Relaxed point defects in CuMg2AlSe4 (I-42m)

Each is one defect in a periodic cell, named by the atoms that it adds and removes. Nearby atoms may have rearranged, and its site needn't be the most stable one. Unless it was free, the lattice is the bulk crystal's, which may come from another functional.

Se in place of one Mg atom (Al6Cu6Mg11Se25, charge +1, atomic moments summing to 0.7 μB), relaxed in r2SCAN:
48
Lattice="2.8832 -8.6497 -5.7485 2.8832 8.6497 -5.7485 8.6497 -2.8832 5.7485" pbc="T T T"
Mg 5.764 -2.888 -8.626
Se 7.182 -4.352 -7.106
Se 4.338 -1.392 -7.128
Se 10.094 -1.424 -7.096
Se 7.293 1.33 -6.904
Se 4.27 4.331 -6.928
Al 5.769 -5.801 -5.828
Cu 8.636 -2.89 -5.776
Cu 14.358 -2.876 -5.766
Al 5.695 -0.059 -5.689
Cu 8.72 2.875 -5.68
Al 5.802 5.786 -5.684
Se 4.368 -4.235 -4.609
Se 12.981 -1.417 -4.487
Se 7.161 -7.166 -4.442
Se 10.119 -4.332 -4.444
Se 7.17 -1.439 -4.418
Se 4.323 1.406 -4.404
Se 10.144 1.367 -4.398
Se 7.194 4.336 -4.391
Se 4.331 7.187 -4.421
Mg 5.781 -8.658 -2.919
Mg 8.652 -5.751 -2.917
Mg 5.752 -2.917 -2.872
Mg 11.544 -2.833 -2.932
Mg 2.868 -0.034 -2.881
Mg 8.623 -0.016 -2.87
Mg 5.766 2.863 -2.868
Se 3.314 -5.393 -2.467
Se 10.037 -7.244 -1.387
Se 10.04 -1.497 -1.35
Se 1.451 1.443 -1.373
Se 7.228 -4.328 -1.341
Se 4.284 -1.496 -1.34
Se 7.225 1.456 -1.329
Se 10.081 4.267 -1.34
Cu 11.473 -5.725 -0.128
Al 8.661 -8.675 -0.033
Al 8.626 -2.899 -0.009
Cu 11.428 -0.052 0.043
Cu 5.74 -0.012 -0.016
Al 8.63 2.879 -0.005
Se 10.058 -4.317 1.308
Se 7.215 -1.481 1.311
Se 10.05 1.475 1.332
Mg 8.664 -5.789 2.841
Mg 8.632 -0.016 2.845
Mg 5.778 -2.88 2.888

Se in place of one Mg atom (Al6Cu6Mg11Se25, charge -1, atomic moments summing to 0.7 μB), loosely relaxed in r2SCAN:
48
Lattice="2.8832 -8.6497 -5.7485 2.8832 8.6497 -5.7485 8.6497 -2.8832 5.7485" pbc="T T T"
Mg 8.367 0.186 -8.716
Mg 5.777 -2.862 -8.608
Se 5.788 1.515 -8.578
Se 9.944 -1.305 -7.229
Se 7.19 -4.318 -7.064
Se 4.462 4.276 -7.111
Se 4.371 -1.446 -7.002
Se 7.388 1.366 -6.634
Cu 2.924 3.01 -5.772
Al 5.713 5.738 -5.77
Al 5.715 -5.686 -5.731
Cu 2.92 -2.927 -5.685
Cu 8.685 -2.834 -5.749
Al 5.773 -0.057 -5.593
Se 12.752 -1.511 -4.872
Se 4.28 7.171 -4.489
Se 7.135 -7.127 -4.415
Se 4.255 -4.425 -4.379
Se 10.194 -4.248 -4.389
Se 4.327 1.421 -4.377
Se 10.134 1.408 -4.36
Se 7.17 -1.506 -4.287
Se 7.139 4.415 -4.333
Mg 8.638 -5.664 -2.948
Mg 5.643 -2.976 -2.85
Mg 11.775 -2.715 -2.845
Mg 2.882 -0.006 -2.848
Mg 8.648 -0.019 -2.824
Mg 11.646 2.795 -2.83
Mg 5.751 2.88 -2.839
Se 10.012 -7.144 -1.4
Se 1.478 1.511 -1.372
Se 10.029 4.226 -1.449
Se 7.247 -4.264 -1.303
Se 4.285 -1.464 -1.298
Se 10.122 -1.446 -1.305
Se 7.225 1.477 -1.292
Al 8.507 -8.559 -0.17
Al 8.679 -2.852 0.015
Cu 5.725 0.028 0.024
Al 8.644 2.926 0.016
Cu 5.875 -5.589 0.219
Se 10.064 -4.292 1.347
Se 7.237 -1.445 1.339
Se 10.054 1.507 1.348
Mg 5.733 -2.804 2.909
Mg 8.627 0.042 2.883
Cu 8.635 -2.948 5.55

Se in place of one Al atom (Al5Cu6Mg12Se25, charge +1), relaxed in r2SCAN:
48
Lattice="2.8832 -8.6497 -5.7485 2.8832 8.6497 -5.7485 8.6497 -2.8832 5.7485" pbc="T T T"
Mg 5.793 -2.909 -8.646
Se 7.173 -4.359 -7.074
Se 4.208 -1.572 -7.1
Se 10.133 -1.435 -7.088
Se 7.336 1.566 -7.13
Se 4.346 4.366 -7.074
Cu 8.725 -2.957 -5.777
Al 5.76 -5.781 -5.746
Se 5.766 0.004 -5.729
Al 11.529 -0.022 -5.734
Se 7.191 -7.188 -4.435
Se 4.348 -4.362 -4.416
Se 10.134 -4.387 -4.411
Se 7.334 -1.602 -4.382
Se 12.954 -1.433 -4.409
Se 10.122 1.41 -4.416
Se 4.19 1.581 -4.376
Se 7.187 4.368 -4.419
Se 4.345 7.191 -4.413
Mg 5.81 -8.673 -2.899
Mg 8.645 -5.788 -2.884
Mg 2.85 -5.739 -2.89
Mg 11.511 -2.876 -2.893
Mg 8.675 0.001 -2.864
Mg 5.794 2.919 -2.854
Mg 11.526 2.884 -2.87
Mg 5.738 -2.92 -2.843
Mg 2.846 -0.01 -2.844
Se 7.23 1.452 -1.352
Se 10.04 -7.264 -1.338
Se 7.272 -4.288 -1.343
Se 4.3 -1.459 -1.339
Se 10.078 -1.467 -1.33
Se 1.45 1.468 -1.321
Se 10.064 4.293 -1.336
Cu 11.457 -5.835 0.019
Cu 5.83 -5.7 0.005
Al 2.883 -2.868 0.003
Al 8.661 -2.87 0.012
Cu 5.77 -0.003 -0.014
Cu 11.46 0.075 -0.012
Al 8.649 2.874 -0.028
Se 10.058 -4.3 1.34
Se 7.236 -1.463 1.319
Se 10.032 1.482 1.35
Mg 5.791 -2.884 2.865
Mg 8.64 -0.017 2.878
Cu 8.642 -2.893 5.73

Cu in place of one Se atom (Al6Cu7Mg12Se23, charge +1), relaxed in r2SCAN:
48
Lattice="2.8832 -8.6497 -5.7485 2.8832 8.6497 -5.7485 8.6497 -2.8832 5.7485" pbc="T T T"
Mg 5.754 -2.928 -8.647
Mg 8.538 0.035 -8.562
Mg 5.812 2.775 -8.574
Se 7.163 -4.382 -7.088
Se 4.346 -1.441 -7.108
Se 10.079 -1.399 -7.095
Se 4.383 4.316 -7.104
Cu 7.402 1.641 -6.596
Al 5.751 -5.797 -5.756
Cu 8.645 -2.913 -5.793
Al 5.756 -0.008 -5.821
Cu 2.893 -2.911 -5.723
Se 10.104 -4.368 -4.452
Se 7.189 -1.406 -4.488
Se 4.357 1.421 -4.481
Se 10.08 1.382 -4.456
Se 7.155 4.302 -4.462
Se 7.124 -7.215 -4.379
Se 4.334 -4.408 -4.391
Se 12.949 -1.442 -4.411
Se 4.334 7.171 -4.411
Mg 8.67 -5.808 -2.918
Mg 11.506 -2.914 -2.897
Mg 5.728 -2.845 -2.939
Mg 2.879 -0.001 -2.914
Mg 8.6 -0.021 -2.866
Mg 5.738 2.84 -2.867
Mg 8.629 5.763 -2.887
Se 7.285 -4.232 -1.434
Se 4.293 -1.458 -1.352
Se 10.079 -1.452 -1.361
Se 1.463 1.444 -1.353
Se 10.056 4.279 -1.363
Se 10.075 -7.239 -1.336
Se 7.205 1.448 -1.326
Al 8.674 -8.673 -0.03
Al 2.871 -2.862 -0.037
Al 8.673 -2.845 -0.014
Cu 5.73 0.002 0.012
Cu 11.521 0.018 -0.026
Al 8.645 2.869 -0.019
Cu 6.103 -5.444 0.217
Se 10.053 -4.306 1.301
Se 7.213 -1.482 1.314
Se 10.048 1.447 1.311
Mg 8.66 -5.786 2.856
Mg 8.643 -0.023 2.86
Cu 8.639 -2.901 5.716

Cu in place of one Se atom (Al6Cu7Mg12Se23, charge +3), relaxed in r2SCAN:
48
Lattice="2.8832 -8.6497 -5.7485 2.8832 8.6497 -5.7485 8.6497 -2.8832 5.7485" pbc="T T T"
Mg 5.857 -2.97 -8.701
Se 7.257 -4.383 -7.158
Se 4.336 -1.502 -7.238
Se 4.36 4.373 -7.249
Se 10.018 -1.437 -7.135
Al 5.856 -5.734 -5.788
Cu 8.703 -3.017 -5.795
Cu 2.986 -2.869 -5.669
Cu 5.271 3.123 -5.468
Al 5.351 -0.6 -5.385
Se 7.268 -1.496 -4.459
Se 12.908 -1.475 -4.532
Se 10.088 1.322 -4.462
Se 7.128 4.276 -4.483
Se 4.322 7.148 -4.544
Se 7.288 -7.066 -4.413
Se 10.165 -4.37 -4.43
Se 4.575 -4.241 -4.417
Se 4.323 1.273 -4.384
Mg 2.522 -5.264 -3.595
Mg 6.11 -8.918 -3.332
Mg 11.509 -2.848 -2.915
Mg 8.776 -5.745 -2.817
Mg 8.652 -0.029 -2.849
Mg 8.644 5.726 -2.82
Mg 5.905 -2.864 -2.744
Mg 2.764 -0.029 -2.701
Mg 5.843 2.734 -2.749
Se 10.123 -7.236 -1.258
Se 7.365 -4.284 -1.29
Se 10.088 -1.487 -1.337
Se 4.379 -1.418 -1.312
Se 7.291 1.369 -1.261
Se 1.464 1.543 -1.268
Se 10.05 4.269 -1.329
Al 8.614 -8.697 -0.114
Al 2.902 -2.839 -0.126
Cu 11.472 0.012 -0.089
Al 8.683 2.84 0.024
Al 8.72 -2.86 0.064
Cu 5.802 -0.015 0.132
Cu 6.153 -5.446 0.354
Se 10.105 1.416 1.321
Se 10.127 -4.323 1.376
Se 7.243 -1.523 1.403
Mg 8.492 -5.706 2.764
Mg 8.654 0.01 2.882
Cu 8.651 -2.882 5.637

Cu in place of one Se atom (Al6Cu7Mg12Se23, charge -1), loosely relaxed in r2SCAN:
48
Lattice="2.8832 -8.6497 -5.7485 2.8832 8.6497 -5.7485 8.6497 -2.8832 5.7485" pbc="T T T"
Cu 5.797 -0.065 -11.384
Mg 5.738 -2.746 -8.609
Mg 5.875 2.622 -8.312
Se 7.093 -4.311 -7.098
Se 10.15 -1.483 -7.089
Se 4.139 -1.501 -7.046
Se 4.406 4.367 -7.022
Cu 7.306 1.353 -6.68
Al 5.448 0.193 -5.901
Al 5.731 -5.766 -5.752
Cu 8.547 -2.818 -5.755
Al 11.561 -0.095 -5.727
Al 5.789 5.795 -5.647
Se 7.274 -7.19 -4.602
Se 10.052 -4.334 -4.474
Se 7.041 -1.29 -4.547
Se 7.191 4.263 -4.476
Se 10.158 1.375 -4.448
Se 4.295 -4.483 -4.307
Se 12.983 -1.449 -4.321
Se 4.127 1.45 -4.292
Se 4.484 7.298 -4.259
Mg 5.741 -2.844 -2.976
Mg 8.586 -0.019 -2.971
Mg 8.605 -5.801 -2.933
Mg 11.455 -2.907 -2.886
Mg 5.688 2.922 -2.903
Mg 8.648 5.699 -2.93
Mg 2.785 -0.039 -2.771
Mg 11.547 2.816 -2.85
Mg 5.978 -8.284 -2.676
Se 7.363 -4.136 -1.452
Se 10.079 -1.371 -1.355
Se 7.254 1.514 -1.414
Se 10.012 -7.269 -1.34
Se 4.298 -1.494 -1.334
Se 1.382 1.473 -1.288
Se 10.109 4.302 -1.325
Cu 6.463 -6.26 -0.845
Cu 5.858 -0.037 -0.13
Al 8.726 -2.821 -0.002
Cu 11.51 0.102 0.029
Al 8.627 2.923 -0.03
Cu 11.481 -5.923 0.089
Se 7.255 -1.462 1.323
Se 10.036 -4.32 1.351
Se 10.033 1.56 1.351
Mg 8.652 0.029 2.869

Cu in place of one Se atom (Al6Cu7Mg12Se23, charge -3), loosely relaxed in r2SCAN:
48
Lattice="2.8832 -8.6497 -5.7485 2.8832 8.6497 -5.7485 8.6497 -2.8832 5.7485" pbc="T T T"
Cu 5.751 -0.096 -11.411
Mg 5.782 -2.747 -8.59
Mg 6.001 2.339 -8.635
Se 7.171 -4.375 -7.166
Se 9.924 -1.334 -7.178
Se 4.561 4.227 -7.08
Se 4.277 -1.416 -7.028
Cu 7.195 1.576 -6.596
Al 5.749 -5.744 -5.778
Cu 8.576 -2.866 -5.786
Al 11.405 -0.037 -5.813
Al 5.709 0.18 -5.676
Cu 2.926 2.995 -5.743
Al 5.779 5.726 -5.646
Se 7.208 -7.197 -4.563
Se 4.254 -4.427 -4.457
Se 12.849 -1.466 -4.532
Se 10.089 -4.353 -4.449
Se 7.04 -1.58 -4.372
Se 7.258 4.33 -4.427
Se 4.44 7.246 -4.352
Se 10.227 1.373 -4.311
Se 4.067 1.41 -4.249
Mg 8.552 -0.045 -3.049
Mg 5.764 2.833 -3.027
Mg 8.559 -5.798 -2.937
Mg 5.685 -3.062 -2.85
Mg 11.547 -2.874 -2.864
Mg 8.555 5.82 -2.857
Mg 11.646 2.761 -2.759
Mg 5.57 -8.029 -2.674
Mg 2.796 -0.062 -2.709
Se 9.975 -7.239 -1.367
Se 7.481 -4.109 -1.371
Se 10.119 -1.336 -1.357
Se 7.263 1.475 -1.407
Se 10.061 4.286 -1.394
Se 4.315 -1.539 -1.301
Se 1.37 1.477 -1.287
Cu 6.378 -6.087 -0.699
Cu 11.491 -5.804 -0.072
Cu 5.826 -0.026 -0.086
Al 8.634 2.91 -0.036
Al 8.807 -2.761 0.054
Se 10.073 1.561 1.337
Se 10.062 -4.327 1.396
Se 7.267 -1.438 1.373
Mg 8.671 0.07 2.885

Cu in place of one Se atom (Al6Cu7Mg12Se23, charge +2, atomic moments summing to 0.4 μB), relaxed in r2SCAN:
48
Lattice="2.8832 -8.6497 -5.7485 2.8832 8.6497 -5.7485 8.6497 -2.8832 5.7485" pbc="T T T"
Mg 5.837 -2.978 -8.672
Se 4.375 -1.47 -7.273
Se 4.356 4.411 -7.286
Se 7.271 -4.4 -7.159
Se 10.025 -1.438 -7.141
Al 5.873 -5.771 -5.807
Cu 8.687 -3.007 -5.775
Cu 3.056 -2.796 -5.651
Cu 5.254 3.226 -5.455
Al 5.023 -0.926 -5.071
Se 7.283 -1.487 -4.498
Se 12.899 -1.465 -4.531
Se 10.091 1.326 -4.464
Se 7.153 4.285 -4.464
Se 4.305 7.14 -4.527
Se 7.307 -7.061 -4.389
Se 10.163 -4.365 -4.434
Se 4.602 -4.291 -4.429
Se 4.326 1.336 -4.442
Mg 2.483 -5.203 -3.656
Mg 6.13 -8.941 -3.358
Mg 11.524 -2.863 -2.895
Mg 8.622 -0.061 -2.892
Mg 8.801 -5.733 -2.795
Mg 5.907 -2.808 -2.792
Mg 2.891 -0.054 -2.8
Mg 5.81 2.701 -2.791
Mg 8.652 5.736 -2.825
Se 7.348 -4.261 -1.312
Se 10.086 -1.47 -1.349
Se 4.389 -1.431 -1.256
Se 7.29 1.371 -1.283
Se 1.522 1.473 -1.307
Se 10.044 4.284 -1.316
Se 10.156 -7.234 -1.232
Al 8.615 -8.693 -0.124
Al 2.892 -2.839 -0.107
Cu 11.485 0.015 -0.074
Al 8.716 -2.847 0.044
Al 8.67 2.839 0.022
Cu 5.813 -0.003 0.145
Cu 6.171 -5.432 0.349
Se 10.096 1.422 1.313
Se 10.083 -4.314 1.365
Se 7.262 -1.509 1.412
Mg 8.469 -5.688 2.766
Mg 8.694 -0.001 2.904
Cu 8.657 -2.863 5.65

Cu in place of one Se atom (Al6Cu7Mg12Se23, charge -2, atomic moments summing to 0.4 μB), loosely relaxed in r2SCAN:
48
Lattice="2.8832 -8.6497 -5.7485 2.8832 8.6497 -5.7485 8.6497 -2.8832 5.7485" pbc="T T T"
Cu 5.754 -0.066 -11.393
Mg 5.753 -2.726 -8.597
Mg 5.992 2.463 -8.46
Se 10.037 -1.414 -7.153
Se 7.123 -4.329 -7.131
Se 4.484 4.281 -7.082
Se 4.213 -1.441 -7.02
Cu 7.294 1.505 -6.562
Al 5.736 -5.755 -5.776
Cu 8.575 -2.854 -5.762
Al 11.484 -0.078 -5.772
Al 5.603 0.195 -5.782
Cu 2.912 2.99 -5.738
Al 5.771 5.751 -5.657
Se 7.238 -7.193 -4.596
Se 10.075 -4.346 -4.454
Se 7.216 4.265 -4.475
Se 4.281 -4.453 -4.384
Se 7.038 -1.445 -4.443
Se 12.912 -1.449 -4.405
Se 10.166 1.379 -4.404
Se 4.103 1.418 -4.266
Se 4.454 7.276 -4.316
Mg 8.571 -0.044 -2.99
Mg 8.57 -5.811 -2.933
Mg 5.702 -2.939 -2.909
Mg 11.491 -2.892 -2.864
Mg 5.708 2.882 -2.947
Mg 8.598 5.743 -2.915
Mg 11.582 2.771 -2.82
Mg 5.749 -8.137 -2.675
Mg 2.778 -0.06 -2.745
Se 9.995 -7.256 -1.356
Se 7.421 -4.114 -1.424
Se 7.259 1.499 -1.405
Se 10.088 4.295 -1.36
Se 4.298 -1.51 -1.314
Se 10.099 -1.35 -1.344
Se 1.369 1.476 -1.297
Cu 6.467 -6.172 -0.779
Cu 5.848 -0.03 -0.11
Cu 11.487 -5.869 0.015
Al 8.757 -2.796 0.022
Al 8.637 2.92 -0.032
Se 7.261 -1.449 1.34
Se 10.063 1.563 1.343
Se 10.039 -4.33 1.364
Mg 8.657 0.056 2.87

Cu in place of one Mg atom (Al6Cu7Mg11Se24, charge -1), relaxed in r2SCAN:
48
Lattice="2.8832 -8.6497 -5.7485 2.8832 8.6497 -5.7485 8.6497 -2.8832 5.7485" pbc="T T T"
Mg 5.772 -2.868 -8.622
Mg 8.606 0.035 -8.601
Cu 5.765 2.872 -8.631
Se 7.168 -4.353 -7.067
Se 4.353 -1.414 -7.074
Se 10.125 -1.4 -7.085
Se 7.118 1.476 -7.139
Se 4.424 4.274 -7.141
Cu 8.656 -2.875 -5.757
Al 5.793 0.038 -5.785
Cu 8.623 2.847 -5.78
Cu 2.922 2.913 -5.777
Al 5.742 5.722 -5.781
Al 5.72 -5.743 -5.709
Cu 2.912 -2.905 -5.723
Cu 14.386 -2.855 -5.737
Al 11.572 -0.023 -5.714
Se 7.173 -7.176 -4.413
Se 4.28 -4.419 -4.361
Se 10.136 -4.339 -4.407
Se 7.168 -1.415 -4.419
Se 13.016 -1.355 -4.37
Se 4.35 1.41 -4.413
Se 10.119 1.409 -4.422
Se 7.18 4.344 -4.412
Se 4.356 7.174 -4.433
Mg 8.649 -5.764 -2.874
Mg 5.72 -2.924 -2.91
Mg 11.593 -2.836 -2.89
Mg 2.889 -0.012 -2.875
Mg 8.652 -0.008 -2.883
Mg 11.577 2.822 -2.851
Mg 5.755 2.886 -2.872
Mg 8.644 5.762 -2.872
Se 10.065 -7.23 -1.334
Se 7.226 -4.297 -1.337
Se 4.299 -1.484 -1.333
Se 10.071 -1.467 -1.329
Se 1.474 1.462 -1.338
Se 7.235 1.469 -1.33
Se 10.076 4.283 -1.345
Al 8.651 -2.889 -0.006
Cu 5.749 0.003 -0.002
Al 8.657 2.89 0.001
Se 10.057 -4.305 1.333
Se 7.236 -1.469 1.331
Se 10.069 1.469 1.332
Mg 8.653 0.002 2.883

Cu in place of one Al atom (Al5Cu7Mg12Se24, charge -2), relaxed in r2SCAN:
48
Lattice="2.8832 -8.6497 -5.7485 2.8832 8.6497 -5.7485 8.6497 -2.8832 5.7485" pbc="T T T"
Cu 5.749 -0.003 -11.463
Mg 5.71 -2.849 -8.579
Mg 8.618 0.055 -8.589
Mg 5.828 2.847 -8.586
Se 7.177 -4.347 -7.082
Se 4.326 -1.433 -7.095
Se 10.105 -1.434 -7.089
Se 7.207 1.431 -7.093
Se 4.358 4.35 -7.082
Cu 5.77 -0.006 -5.754
Al 5.76 -5.745 -5.749
Cu 8.608 -2.872 -5.695
Al 11.502 -0.023 -5.737
Cu 2.925 2.87 -5.677
Al 5.771 5.76 -5.744
Se 7.192 -7.189 -4.443
Se 10.116 -4.364 -4.434
Se 4.335 -4.344 -4.426
Se 7.195 -1.442 -4.398
Se 12.926 -1.411 -4.392
Se 4.338 1.426 -4.394
Se 10.112 1.406 -4.403
Se 7.189 4.346 -4.413
Se 4.36 7.167 -4.401
Mg 8.641 -5.761 -2.884
Mg 5.819 -2.866 -2.915
Mg 8.621 -0.081 -2.907
Mg 2.923 0.055 -2.902
Mg 5.705 2.852 -2.91
Mg 11.553 -2.944 -2.832
Se 7.249 1.47 -1.364
Se 10.024 -7.264 -1.34
Se 7.262 -4.29 -1.317
Se 4.294 -1.486 -1.346
Se 10.096 -1.452 -1.317
Se 1.45 1.459 -1.31
Se 10.065 4.292 -1.336
Cu 5.76 -5.787 -0.072
Cu 11.531 -5.753 -0.091
Al 8.692 -2.876 -0.007
Cu 5.778 -0.006 -0.045
Al 8.639 2.87 -0.002
Se 10.072 -4.302 1.345
Se 7.249 -1.468 1.331
Se 10.059 1.472 1.322
Mg 8.661 -5.781 2.87
Mg 5.762 -2.882 2.868
Mg 8.662 0.009 2.881

Cu in place of one Al atom (Al5Cu7Mg12Se24, charge -1, atomic moments summing to 0.8 μB), relaxed in r2SCAN:
48
Lattice="2.8832 -8.6497 -5.7485 2.8832 8.6497 -5.7485 8.6497 -2.8832 5.7485" pbc="T T T"
Cu 5.757 0.003 -11.468
Mg 5.724 -2.853 -8.601
Mg 5.82 2.842 -8.595
Se 7.171 -4.345 -7.081
Se 4.319 -1.452 -7.097
Se 10.102 -1.427 -7.084
Se 7.221 1.427 -7.092
Se 4.362 4.34 -7.079
Cu 5.754 -0.001 -5.781
Al 5.759 -5.758 -5.745
Cu 8.594 -2.855 -5.694
Al 11.513 -0.017 -5.739
Cu 2.938 2.847 -5.684
Al 5.77 5.761 -5.738
Se 7.194 -7.188 -4.443
Se 4.333 -4.353 -4.426
Se 10.103 -4.356 -4.434
Se 7.169 -1.412 -4.394
Se 12.931 -1.414 -4.397
Se 4.356 1.407 -4.368
Se 10.118 1.416 -4.411
Se 7.196 4.349 -4.416
Se 4.357 7.172 -4.406
Mg 5.744 -8.603 -2.861
Mg 8.635 -5.772 -2.879
Mg 5.778 -2.875 -2.9
Mg 2.9 0.025 -2.882
Mg 8.636 -0.037 -2.896
Mg 5.74 2.875 -2.891
Mg 11.557 -2.936 -2.849
Se 10.033 -7.26 -1.34
Se 7.257 -4.281 -1.333
Se 4.289 -1.483 -1.337
Se 10.094 -1.46 -1.326
Se 1.455 1.461 -1.317
Se 7.243 1.468 -1.348
Se 10.07 4.298 -1.333
Cu 5.769 -5.781 -0.074
Cu 11.533 -5.764 -0.073
Al 8.678 -2.877 -0.001
Cu 5.773 -0.009 -0.035
Al 8.648 2.875 -0.013
Se 10.07 -4.304 1.337
Se 7.245 -1.466 1.329
Se 10.067 1.455 1.32
Mg 8.662 -5.776 2.873
Mg 5.765 -2.879 2.87
Mg 8.654 -0.001 2.884

Mg in place of one Se atom (Al6Cu6Mg13Se23, charge +2), loosely relaxed in r2SCAN:
48
Lattice="2.8832 -8.6497 -5.7485 2.8832 8.6497 -5.7485 8.6497 -2.8832 5.7485" pbc="T T T"
Mg 5.779 -3.003 -8.629
Mg 8.303 0.168 -8.415
Se 9.927 -1.425 -7.161
Se 7.214 -4.433 -7.062
Se 4.369 -1.537 -7.084
Se 4.445 4.34 -7.144
Mg 6.279 2.546 -6.405
Al 5.954 -0.17 -5.914
Al 11.414 -0.141 -5.847
Cu 2.953 2.825 -5.764
Al 5.824 -5.844 -5.719
Cu 8.693 -2.998 -5.733
Cu 2.97 -2.967 -5.642
Se 12.88 -1.459 -4.469
Se 4.519 1.367 -4.533
Se 7.11 4.305 -4.493
Se 10.133 -4.424 -4.375
Se 7.281 -1.478 -4.418
Se 10.157 1.356 -4.372
Se 4.291 7.196 -4.372
Se 7.091 -7.256 -4.252
Se 4.5 -4.392 -4.323
Mg 2.139 -4.921 -3.893
Mg 2.935 0.037 -2.914
Mg 8.6 5.794 -2.87
Mg 8.673 -5.828 -2.843
Mg 11.555 -2.956 -2.846
Mg 5.811 -2.81 -2.827
Mg 8.656 -0.054 -2.809
Mg 5.787 2.793 -2.794
Mg 11.415 3.003 -2.828
Se 7.305 -4.263 -1.339
Se 10.129 -1.507 -1.311
Se 4.338 -1.389 -1.311
Se 1.509 1.439 -1.328
Se 7.236 1.395 -1.266
Se 9.982 4.333 -1.288
Se 10.069 -7.305 -1.239
Al 8.711 -2.882 0.037
Al 2.867 -2.718 -0.017
Cu 0.023 -0.001 -0.033
Al 8.653 2.822 0.044
Cu 5.747 0.021 0.14
Cu 6.143 -5.491 0.314
Se 10.107 1.381 1.302
Se 10.107 -4.353 1.376
Se 7.253 -1.512 1.371
Mg 8.679 -0.027 2.899

Mg in place of one Se atom (Al6Cu6Mg13Se23, charge +4), loosely relaxed in r2SCAN:
48
Lattice="2.8832 -8.6497 -5.7485 2.8832 8.6497 -5.7485 8.6497 -2.8832 5.7485" pbc="T T T"
Mg 5.745 -2.947 -8.878
Se 4.272 -1.498 -7.407
Se 10.02 -1.363 -7.255
Se 4.362 4.176 -7.199
Se 7.101 -4.131 -7.107
Al 5.799 -5.629 -5.804
Cu 8.687 -2.819 -5.832
Cu 2.903 2.848 -5.775
Cu 2.998 -2.702 -5.674
Al 4.909 -0.954 -5.268
Se 4.312 7.118 -4.66
Se 10.091 -4.338 -4.574
Se 12.904 -1.447 -4.627
Se 7.307 -6.994 -4.542
Se 7.179 -1.314 -4.512
Se 4.447 1.306 -4.518
Mg 7.181 1.39 -4.542
Se 7.051 4.203 -4.465
Se 4.546 -4.123 -4.386
Se 10.015 1.279 -4.443
Mg 6.162 -8.935 -3.553
Mg 2.584 -5.359 -3.507
Mg 11.482 -2.855 -3.066
Mg 8.785 -5.719 -2.882
Mg 11.494 2.826 -2.868
Mg 8.627 5.722 -2.939
Mg 5.955 -2.821 -2.679
Mg 2.857 0.086 -2.724
Mg 5.524 2.963 -2.694
Mg 8.807 -0.201 -2.641
Se 7.23 1.459 -1.55
Se 10.056 4.298 -1.434
Se 7.377 -4.312 -1.268
Se 10.214 -1.625 -1.253
Se 4.327 -1.461 -1.324
Se 1.465 1.622 -1.317
Se 10.129 -7.142 -1.249
Al 8.617 -8.669 -0.199
Al 2.841 -2.971 -0.199
Cu 5.815 0.05 -0.056
Al 8.644 2.896 -0.122
Al 8.717 -2.883 0.108
Cu 6.136 -5.416 0.401
Se 10.004 1.403 1.168
Se 7.213 -1.454 1.313
Se 10.13 -4.291 1.462
Mg 8.611 0.069 2.847
Cu 8.663 -2.869 5.544

Mg in place of one Se atom (Al6Cu6Mg13Se23, charge -2), loosely relaxed in r2SCAN:
48
Lattice="2.8832 -8.6497 -5.7485 2.8832 8.6497 -5.7485 8.6497 -2.8832 5.7485" pbc="T T T"
Mg 5.776 -2.807 -8.644
Mg 8.116 0.706 -7.904
Se 9.841 -1.324 -7.197
Se 7.193 -4.34 -7.107
Se 4.25 -1.558 -7.066
Se 4.532 4.384 -7.015
Mg 6.402 2.402 -6.384
Al 6.194 -0.359 -6.018
Al 11.291 0.008 -5.874
Al 5.77 -5.734 -5.763
Cu 8.656 -2.882 -5.708
Cu 3.063 2.912 -5.698
Al 5.682 5.974 -5.602
Se 12.711 -1.507 -4.726
Se 4.27 -4.321 -4.542
Se 4.591 1.372 -4.507
Se 10.171 -4.366 -4.412
Se 7.135 4.444 -4.385
Se 7.029 -7.16 -4.327
Se 10.131 1.367 -4.28
Se 4.317 7.426 -4.283
Se 7.156 -1.709 -4.161
Mg 3.067 -6.293 -3.403
Mg 8.577 -5.72 -2.934
Mg 3.025 0.066 -2.933
Mg 11.64 -2.871 -2.846
Mg 8.616 -0.117 -2.835
Mg 11.634 2.807 -2.83
Mg 5.796 2.891 -2.842
Mg 8.58 5.867 -2.815
Mg 5.62 -3.127 -2.697
Se 9.921 -7.245 -1.388
Se 1.507 1.486 -1.411
Se 10.054 4.257 -1.415
Se 4.304 -1.418 -1.282
Se 10.194 -1.415 -1.274
Se 7.241 1.444 -1.293
Se 7.363 -4.265 -1.222
Cu 6.032 -6.118 -0.359
Cu 11.356 -5.789 -0.066
Al 8.745 -2.811 0.048
Al 8.683 2.875 -0.002
Cu 5.696 0.088 0.097
Se 10.122 1.468 1.315
Se 10.102 -4.267 1.406
Se 7.245 -1.428 1.369
Mg 8.649 0.072 2.891
Cu 8.651 -2.903 5.669
